Relaxed surfaces of C5Zr8O4 (P21/m)

Miller indices refer to the conventional cell with roughly a = 5.8 Å, b = 3.4 Å, c = 22.1 Å, beta = 90.1°. A slab's termination, or an adsorbate's site, needn't be the most stable one. Unless it was free, the lattice is the bulk crystal's, which may come from another functional.

A (001) slab (10 C, 8 O and 16 Zr atoms), relaxed in r2SCAN:
34
Lattice="3.3289 0 0 0 5.7913 0 0 0 35.6386" pbc="T T F"
O 0.832 3.346 7.427
O 2.497 0.561 7.535
Zr 2.497 2.497 8.345
Zr 0.832 5.258 8.389
O 0.832 1.472 9.636
C 2.497 4.34 9.67
Zr 0.832 3.411 11.119
Zr 2.497 0.431 11.172
C 2.497 2.387 12.433
C 0.832 5.336 12.421
Zr 0.832 1.495 13.7
Zr 2.497 4.303 13.757
O 2.497 0.48 15.133
C 0.832 3.374 15.129
Zr 2.497 2.454 16.476
Zr 0.832 5.258 16.533
C 0.832 1.42 17.835
C 2.497 4.371 17.804
Zr 2.497 0.533 19.105
Zr 0.832 3.338 19.163
C 2.497 2.417 20.51
O 0.832 5.311 20.505
Zr 0.832 1.488 21.881
Zr 2.497 4.296 21.938
C 2.497 0.456 23.218
C 0.832 3.404 23.205
Zr 2.497 2.38 24.52
Zr 0.832 5.361 24.467
C 0.832 1.451 25.969
O 2.497 4.319 26.003
Zr 2.497 0.533 27.25
Zr 0.832 3.294 27.294
O 0.832 5.231 28.103
O 2.497 2.445 28.212
